Relaxed point defects in Pb8Zr5Ti3O24 (Pm)

Each is one defect in a periodic cell, named by the atoms that it adds and removes. Nearby atoms may have rearranged, and its site needn't be the most stable one. Unless it was free, the lattice is the bulk crystal's, which may come from another functional.

One interstitial Li atom (LiO48Pb16Ti6Zr10, charge +1), loosely relaxed in r2SCAN:
81
Lattice="8.1863 -8.0968 -0.0082 -8.1863 -8.0968 0.0082 -8.0481 0 -8.4191" pbc="T T T"
Pb -4.018 -6.165 -8.364
Pb -8.015 -14.181 -8.313
Pb -12.14 -10.613 -8.313
Pb -8.012 -10.17 -8.316
Pb -3.942 -10.099 -8.275
Pb -8.05 -6.098 -8.301
Pb -12.291 -5.609 -8.327
Pb -7.914 -2.101 -8.315
O -9.923 -10.132 -6.852
O -1.728 -10.113 -6.922
O 0.386 -8.244 -6.762
O -11.928 -7.919 -6.782
O -5.836 -14.02 -6.667
O -3.809 -12.161 -6.682
O -7.831 -8.238 -6.697
O -3.765 -7.957 -6.717
O -5.85 -5.993 -6.668
O -3.798 -4.174 -6.719
O -5.59 -10.157 -6.569
O -7.74 -3.862 -6.568
O -5.581 -2.118 -6.602
O -7.743 -11.931 -6.527
Zr -13.973 -8.099 -6.465
Zr -9.924 -12.148 -6.351
Zr -9.943 -8.096 -6.393
Zr -1.719 -8.091 -6.426
O -1.361 -6.052 -6.428
O -9.588 -6.045 -6.441
Zr -9.929 -4.033 -6.374
Ti -5.905 -12.09 -6.26
Zr -5.858 -8.084 -6.337
Ti -5.891 -4.072 -6.301
O -5.734 -12.12 -4.467
O 2.488 -8.014 -4.471
O -5.724 -4.055 -4.506
O -1.717 -11.832 -4.402
O -9.89 -8.311 -4.393
O -1.637 -8.333 -4.429
O -5.757 -8.005 -4.352
O -1.726 -3.743 -4.386
Pb -4.076 -14.29 -4.073
Pb 0.15 -10.15 -4.091
Pb -4.103 -2.052 -4.113
Pb -4.088 -10.176 -4.032
Pb -8.061 -10.134 -4.03
Pb -7.873 -6.103 -3.993
Pb -4.075 -6.097 -3.978
Pb 0.33 -6.089 -4.049
O -1.676 -6.044 -2.66
O -1.701 -14.142 -2.637
O 0.39 -12.204 -2.502
O 2.312 -10.085 -2.464
O 0.427 -7.947 -2.452
O 0.389 -4.112 -2.489
O -5.905 -10.079 -2.431
O 4.299 -8.088 -2.426
O -7.799 -7.948 -2.383
O -5.775 -5.983 -2.398
O 2.442 -6.013 -2.424
O -3.888 -3.964 -2.383
O -3.886 -11.987 -2.349
O -3.843 -8.106 -2.329
Zr -1.768 -8.076 -2.274
Ti -5.941 -12.194 -2.163
Zr -1.84 -12.141 -2.224
O -1.435 -10.109 -2.221
Ti -5.934 -8.173 -2.154
Ti 2.281 -8.169 -2.162
Zr -10.028 -8.072 -2.195
Ti -5.947 -4.033 -2.168
Zr -1.846 -4.042 -2.21
O -1.479 -2.002 -2.172
O 2.319 -12.051 -0.359
O 2.3 -4.01 -0.356
O -5.783 -8.113 -0.335
Li -3.757 -8.071 -0.345
O 2.36 -8.117 -0.341
O -1.78 -7.888 -0.257
O -1.671 -12.297 -0.202
O 6.408 -7.77 -0.226
O -1.703 -4.251 -0.2

One interstitial Li atom (LiO48Pb16Ti6Zr10, charge -1), loosely relaxed in r2SCAN:
81
Lattice="8.1863 -8.0968 -0.0082 -8.1863 -8.0968 0.0082 -8.0481 0 -8.4191" pbc="T T T"
Pb -8.365 -14.135 -8.412
Pb -7.916 -10.258 -8.37
Pb -3.954 -10.263 -8.296
Pb -7.883 -6.074 -8.272
Pb -11.48 -6.047 -8.273
Pb -12.137 -10.166 -8.235
Pb -4.038 -6.015 -8.238
O -9.916 -10.131 -6.928
O -1.747 -10.129 -6.948
O -3.736 -12.163 -6.752
O -5.773 -14.124 -6.711
O -11.912 -8.096 -6.75
O -3.762 -8.034 -6.748
O -3.803 -4.093 -6.671
Ti -5.893 -12.197 -6.595
O -7.791 -12.02 -6.622
O -5.619 -10.172 -6.586
O 0.327 -8.299 -6.565
O -7.839 -8.166 -6.636
O -1.588 -6.074 -6.557
Zr -14.029 -8.055 -6.488
O -9.843 -6.068 -6.511
O -5.742 -5.999 -6.543
O -7.749 -3.996 -6.543
O -5.585 -2.089 -6.511
Zr -5.828 -8.108 -6.38
Zr -1.766 -8.138 -6.355
Zr -9.874 -3.988 -6.352
Zr -9.96 -12.114 -6.346
Zr -9.897 -8.151 -6.347
Ti -5.876 -4.023 -6.285
O -5.677 -12.222 -4.63
O -1.784 -11.881 -4.382
O -1.739 -8.379 -4.388
O -9.944 -8.348 -4.372
O -5.738 -8.107 -4.355
O 2.489 -8.038 -4.428
O -5.749 -4.035 -4.42
O -1.728 -3.794 -4.39
Pb -4.249 -14.084 -4.167
Pb -4.267 -10.328 -4.219
Pb -4.233 -1.942 -4.11
Pb 0.222 -10.017 -3.977
Pb -4.129 -6.045 -3.952
Pb 0.358 -6.04 -3.978
Pb -7.943 -10.147 -3.947
Pb -7.815 -6.084 -3.889
O -1.757 -6.069 -2.666
O -1.602 -14.16 -2.468
O 0.348 -12.179 -2.497
O -7.823 -8.09 -2.508
O 0.363 -7.98 -2.505
O 0.361 -4.147 -2.481
O -3.931 -12.108 -2.393
O -5.953 -10.195 -2.394
O 2.327 -6.025 -2.423
Zr -1.885 -12.114 -2.274
O 2.238 -10.056 -2.317
Zr -10.089 -8.099 -2.262
O -3.901 -8.089 -2.295
O 4.275 -8.135 -2.326
O -5.901 -6.095 -2.284
O -3.898 -4.031 -2.338
Ti -5.899 -8.148 -2.204
Zr -1.873 -8.093 -2.24
Zr -1.845 -4.051 -2.244
Ti -5.94 -3.993 -2.192
O -1.497 -2.033 -2.156
O -1.47 -10.107 -2.129
Ti 2.275 -8.089 -2.127
Ti -5.914 -12.145 -2.042
O 2.24 -12.133 -0.255
O -5.988 -8.142 -0.272
O 2.269 -8.011 -0.272
Li -5.958 -6.078 -0.339
O 2.316 -4.065 -0.256
O -1.724 -12.313 -0.228
O 6.575 -7.965 -0.243
O -1.701 -7.753 -0.234
O -1.708 -4.361 -0.224
Pb 0.077 -1.804 -0.003

One interstitial Li atom (LiO48Pb16Ti6Zr10, atomic moments summing to 0.9 μB), loosely relaxed in r2SCAN:
81
Lattice="8.1863 -8.0968 -0.0082 -8.1863 -8.0968 0.0082 -8.0481 0 -8.4191" pbc="T T T"
Pb -8.369 -14.145 -8.408
Pb -8.003 -1.85 -8.392
Pb -7.923 -10.254 -8.35
Pb -3.946 -10.272 -8.273
Pb -11.483 -6.05 -8.274
Pb -7.892 -6.065 -8.271
Pb -12.121 -10.182 -8.23
Pb -4.023 -5.997 -8.23
O -9.909 -10.135 -6.915
O -1.756 -10.131 -6.931
O -5.793 -14.13 -6.739
O -3.748 -12.16 -6.729
O -11.924 -8.115 -6.74
O -3.775 -8.02 -6.741
O -3.813 -4.093 -6.668
Ti -5.892 -12.205 -6.568
O -7.781 -12.026 -6.616
O -5.636 -10.162 -6.594
O 0.324 -8.294 -6.587
O -7.841 -8.156 -6.643
O -1.588 -6.072 -6.551
O -5.773 -5.984 -6.599
O -5.626 -2.109 -6.568
Zr -14.035 -8.059 -6.474
O -9.854 -6.068 -6.518
O -7.756 -3.997 -6.548
Zr -5.834 -8.105 -6.354
Zr -1.771 -8.135 -6.35
Zr -9.964 -12.115 -6.338
Zr -9.902 -8.152 -6.344
Zr -9.886 -3.994 -6.337
Ti -5.891 -4.021 -6.272
O -5.673 -12.228 -4.648
O 2.486 -8.023 -4.456
O -5.766 -4.036 -4.455
O -1.773 -11.886 -4.37
O -1.72 -8.36 -4.382
O -9.926 -8.346 -4.364
O -5.755 -8.095 -4.357
O -1.704 -3.796 -4.385
Pb -4.213 -14.096 -4.157
Pb -4.232 -10.34 -4.218
Pb -4.216 -1.917 -4.098
Pb -7.963 -10.134 -3.967
Pb 0.221 -10.04 -3.975
Pb 0.343 -6.056 -3.987
Pb -7.811 -6.076 -3.878
Pb -4.105 -6.07 -3.937
O -1.748 -6.068 -2.647
O -1.587 -14.163 -2.453
O 0.355 -12.171 -2.478
O -7.804 -8.096 -2.483
O 0.378 -7.967 -2.48
O 2.376 -6.03 -2.455
O 0.381 -4.147 -2.473
O -3.928 -12.108 -2.407
O -5.894 -10.189 -2.433
O 2.277 -10.025 -2.373
O -3.899 -4.027 -2.358
Zr -1.884 -12.118 -2.258
O -3.909 -8.083 -2.325
O 4.266 -8.125 -2.346
O -5.881 -6.109 -2.298
Ti -5.907 -8.161 -2.176
Zr -10.094 -8.097 -2.249
Zr -1.876 -8.098 -2.235
Ti -5.939 -3.993 -2.162
Zr -1.858 -4.046 -2.245
O -1.486 -2.03 -2.158
Ti -5.934 -12.149 -2.059
O -1.468 -10.107 -2.132
Ti 2.265 -8.079 -2.099
O -5.975 -8.141 -0.3
O 2.254 -8.008 -0.294
Li -5.956 -6.066 -0.345
O 2.299 -4.067 -0.296
O -1.732 -12.313 -0.215
O 2.253 -12.125 -0.237
O 6.554 -7.965 -0.236
O -1.728 -7.769 -0.229
O -1.726 -4.339 -0.219

One interstitial Li atom (LiO48Pb16Ti6Zr10, charge +1), relaxed in HSE06:
81
Lattice="8.1863 -8.0968 -0.0082 -8.1863 -8.0968 0.0082 -8.0481 0 -8.4191" pbc="T T T"
Pb -8.076 -14.189 -8.334
Pb -12.162 -10.602 -8.276
Pb -8.027 -10.164 -8.287
Pb -4.013 -6.157 -8.306
Pb -8.105 -6.096 -8.313
Pb -12.275 -5.595 -8.285
Pb -7.94 -2.1 -8.287
Pb -3.936 -10.098 -8.228
O -1.698 -10.113 -6.87
O -9.875 -10.133 -6.804
O 0.388 -8.212 -6.757
O -11.928 -7.995 -6.788
O -5.785 -14.018 -6.663
O -3.8 -12.123 -6.682
O -7.833 -8.199 -6.7
O -3.763 -7.998 -6.724
O -5.805 -5.991 -6.658
O -3.795 -4.134 -6.696
O -7.738 -11.976 -6.56
O -5.637 -10.154 -6.599
O -7.74 -3.908 -6.591
O -5.638 -2.12 -6.643
Zr -13.973 -8.089 -6.478
O -1.432 -6.054 -6.507
O -9.662 -6.047 -6.512
Zr -9.945 -8.096 -6.39
Zr -1.709 -8.092 -6.418
Zr -9.921 -4.031 -6.364
Zr -9.921 -12.147 -6.349
Ti -5.915 -12.092 -6.263
Zr -5.863 -8.079 -6.342
Ti -5.9 -4.075 -6.294
O -5.753 -12.099 -4.491
O 2.506 -8.017 -4.495
O -5.749 -4.036 -4.522
O -1.658 -11.895 -4.4
O -9.863 -8.255 -4.394
O -1.607 -8.266 -4.427
O -5.741 -8.004 -4.368
O -1.656 -3.811 -4.387
Pb -4.11 -14.304 -4.064
Pb 0.147 -10.165 -4.059
Pb -4.137 -2.041 -4.087
Pb -4.122 -10.185 -4.015
Pb -8.069 -10.144 -4.015
Pb -4.1 -6.108 -3.967
Pb 0.312 -6.091 -4.001
Pb -7.881 -6.102 -3.945
O -1.653 -14.14 -2.565
O -1.635 -6.042 -2.59
O 0.406 -12.172 -2.477
O 2.331 -10.07 -2.468
O 2.424 -6.01 -2.453
O 0.407 -4.092 -2.468
O -3.883 -11.995 -2.39
O -5.884 -10.072 -2.439
O 4.301 -8.075 -2.439
O -7.785 -7.966 -2.388
O 0.436 -7.963 -2.444
O -5.792 -5.97 -2.426
O -3.883 -3.966 -2.42
O -1.454 -10.108 -2.275
O -3.84 -8.088 -2.339
Zr -1.774 -8.081 -2.28
Ti -5.941 -12.204 -2.156
Zr -1.849 -12.134 -2.224
Zr -10.032 -8.074 -2.205
Ti -5.945 -4.039 -2.159
Zr -1.852 -4.034 -2.217
O -1.493 -2.001 -2.236
Ti -5.942 -8.185 -2.149
Ti 2.273 -8.169 -2.143
O 2.351 -12.066 -0.379
O -5.785 -8.105 -0.354
Li -3.754 -8.067 -0.356
O 2.369 -8.098 -0.351
O 2.333 -4.024 -0.379
O -1.768 -7.932 -0.263
O -1.683 -12.257 -0.209
O 6.438 -7.839 -0.236
O -1.703 -4.205 -0.208

One interstitial Li atom (LiO48Pb16Ti6Zr10, atomic moments summing to 0.9 μB), loosely relaxed in HSE06:
81
Lattice="8.1863 -8.0968 -0.0082 -8.1863 -8.0968 0.0082 -8.0481 0 -8.4191" pbc="T T T"
Pb -8.057 -14.171 -8.304
Pb -12.155 -10.601 -8.265
Pb -8.012 -10.163 -8.294
Pb -3.975 -10.111 -8.27
Pb -4.014 -6.166 -8.33
Pb -8.1 -6.109 -8.303
Pb -12.298 -5.582 -8.338
Pb -7.916 -2.094 -8.276
O -1.696 -10.113 -6.907
O -9.885 -10.138 -6.847
O 0.389 -8.222 -6.775
O -11.927 -8.007 -6.777
O -5.803 -14.034 -6.691
O -3.79 -12.146 -6.701
O -7.831 -8.226 -6.713
O -3.76 -7.963 -6.714
O -3.794 -4.143 -6.684
O -7.742 -11.963 -6.59
O -5.62 -10.145 -6.613
O -5.819 -5.981 -6.646
O -7.733 -3.887 -6.555
O -5.622 -2.125 -6.616
Zr -13.971 -8.087 -6.457
O -9.63 -6.054 -6.474
O -1.393 -6.054 -6.466
Zr -9.941 -8.103 -6.381
Zr -1.713 -8.099 -6.417
Zr -9.929 -4.032 -6.376
Zr -9.92 -12.145 -6.342
Ti -5.908 -12.091 -6.316
Zr -5.858 -8.073 -6.343
Ti -5.895 -4.073 -6.264
O -5.746 -12.113 -4.542
O 2.491 -7.991 -4.485
O -5.755 -4.06 -4.483
O -1.736 -11.852 -4.421
O -9.903 -8.322 -4.397
O -1.64 -8.298 -4.431
O -5.742 -8.057 -4.38
O -1.67 -3.779 -4.392
Pb -4.085 -14.242 -4.049
Pb -4.125 -10.16 -4.014
Pb 0.143 -10.215 -4.04
Pb -8.024 -10.113 -3.987
Pb 0.342 -6.07 -4.006
Pb -4.106 -1.995 -4.035
Pb -7.868 -6.073 -3.935
Pb -4.078 -6.112 -3.935
O -1.75 -14.158 -2.637
O 0.299 -12.235 -2.56
O -1.672 -6.045 -2.643
O -5.9 -10.098 -2.453
O 2.282 -9.997 -2.462
O 2.45 -5.99 -2.453
O 0.412 -4.109 -2.489
O -3.893 -11.993 -2.392
O 4.306 -8.099 -2.438
O -7.811 -7.99 -2.383
O 0.422 -7.906 -2.431
O -5.808 -6.121 -2.425
O -3.832 -3.973 -2.408
O -3.83 -8.126 -2.333
Zr -1.757 -8.08 -2.284
Ti -5.923 -12.156 -2.15
Zr -1.822 -12.149 -2.228
O -1.455 -10.107 -2.242
Zr -10.026 -8.075 -2.197
Ti 2.273 -8.14 -2.155
Ti -5.918 -4.003 -2.168
Zr -1.819 -4.039 -2.222
O -1.485 -2.004 -2.2
Ti -5.942 -8.115 -2.138
O 2.326 -4.012 -0.37
O 2.383 -12.035 -0.305
O -5.778 -8.123 -0.347
Li -3.743 -8.057 -0.346
O 2.381 -8.073 -0.345
O -1.769 -7.895 -0.263
O -1.696 -12.298 -0.21
O 6.416 -7.786 -0.233
O -1.674 -4.239 -0.208

One interstitial Li atom (LiO48Pb16Ti6Zr10, charge -1), relaxed in HSE06:
81
Lattice="8.1863 -8.0968 -0.0082 -8.1863 -8.0968 0.0082 -8.0481 0 -8.4191" pbc="T T T"
Pb -8.003 -1.807 -8.392
Pb -7.934 -10.3 -8.343
Pb -3.967 -10.328 -8.27
Pb -7.915 -6.093 -8.274
Pb -11.463 -6.042 -8.268
Pb -12.132 -10.168 -8.2
Pb -4.013 -5.997 -8.191
O -9.891 -10.135 -6.894
O -1.735 -10.125 -6.903
O -5.775 -14.13 -6.689
O -3.718 -12.146 -6.749
O -11.912 -8.145 -6.733
O -3.768 -7.997 -6.708
O -3.8 -4.082 -6.673
Ti -5.912 -12.209 -6.64
O -7.792 -12.026 -6.626
O -5.641 -10.148 -6.613
O 0.32 -8.272 -6.61
O -7.84 -8.132 -6.648
O -1.598 -6.072 -6.584
O -5.747 -5.985 -6.577
O -5.624 -2.109 -6.562
Zr -14.037 -8.06 -6.511
O -9.861 -6.071 -6.534
O -7.751 -4.009 -6.545
Zr -5.831 -8.101 -6.363
Zr -9.957 -12.123 -6.336
Zr -9.892 -8.153 -6.346
Zr -1.772 -8.132 -6.347
Zr -9.859 -3.994 -6.344
Ti -5.894 -4.022 -6.262
O -5.656 -12.207 -4.665
O 2.484 -8.064 -4.472
O -5.774 -4.022 -4.457
O -1.744 -11.952 -4.378
O -9.922 -8.302 -4.369
O -1.698 -8.307 -4.381
O -5.757 -8.082 -4.369
O -1.719 -3.853 -4.388
Pb -4.271 -14.06 -4.205
Pb -4.291 -10.363 -4.231
Pb -4.261 -1.867 -4.108
Pb 0.348 -6.061 -3.951
Pb -7.92 -10.128 -3.913
Pb 0.248 -10.036 -3.917
Pb -7.842 -6.069 -3.858
Pb -4.121 -6.071 -3.933
O -1.743 -6.07 -2.622
O 0.352 -12.166 -2.465
O -5.897 -10.224 -2.46
O -7.811 -8.114 -2.48
O 0.382 -7.967 -2.466
O 2.359 -6.017 -2.493
O 0.376 -4.139 -2.471
O -1.573 -14.167 -2.421
O -3.924 -12.121 -2.408
O 2.276 -9.993 -2.351
Zr -1.892 -12.118 -2.268
Zr -10.107 -8.103 -2.263
O -3.899 -8.064 -2.329
O 4.265 -8.125 -2.349
O -5.889 -6.138 -2.255
O -3.898 -4.053 -2.341
Zr -1.852 -4.045 -2.258
O -1.481 -10.108 -2.167
Ti -5.9 -8.099 -2.188
Zr -1.88 -8.096 -2.244
Ti -5.919 -4.035 -2.208
O -1.512 -2.028 -2.186
Ti -5.931 -12.148 -2.053
Ti 2.272 -8.093 -2.085
O -5.968 -8.139 -0.274
O 2.26 -7.976 -0.293
Li -5.958 -6.065 -0.326
O 2.302 -4.08 -0.309
O -1.715 -12.289 -0.228
O 2.253 -12.146 -0.199
O 6.55 -7.982 -0.249
O -1.721 -7.77 -0.237
O -1.72 -4.344 -0.233
Pb -0.343 -14.158 -0.014
